Computed properties of Y2AlPAs2 (P-6m2)

Y2AlPAs2 was derived from Sc2GaPAs2 (P-6m2; itself a randomly generated crystal) by replacing Ga by Al, then replacing Sc by Y.

We optimised the atoms and lattice with plane-wave PBE+D3(BJ) in VASP, keeping the symmetry. We then ran r2SCAN+rVV10 (VASP) on the result.

Computing times, on virtual CPUs of a shared server
Method | k-points | One run
PBE+D3(BJ) (VASP) | 10×10×4 | 2.1 min on 1 CPU
r2SCAN+rVV10 (VASP) | 10×10×4 | 5.6 min on 1 CPU
One run is the wall time to compute the 6-atom cell from scratch, at fixed geometry with those k-points, plus any analysis of its bands, orbitals and charges, which differs between methods.

A machine-learned potential finds that this structure, once disturbed, distorts and gains at least 499 meV per atom. The formation energy's elemental references include orthorhombic P.

The crystal is hexagonal (P-6m2). Its primitive cell in fractional coordinates:
a, b, c = 4.669, 4.669, 9.455 Å; α, β, γ = 90°, 90°, 120°
P 0 0 0.5
Y 0 0 0.7732
Y 0 0 0.2268
Al 0.6667 0.3333 0.5
As 0.6667 0.3333 0.7975
As 0.6667 0.3333 0.2025

Y has 3 As at 2.71 and 1 P at 2.58 Å; Al has 2 As at 2.81 and 3 P at 2.70 Å.

Method | Band gap (eV) | Formation energy (eV/atom) | Volume per atom (Å³)
PBE+D3(BJ) | 0.00 | −0.518 | 29.75
r2SCAN+rVV10 | 0.18 | n/a | n/a

It has no band gap in PBE+D3(BJ).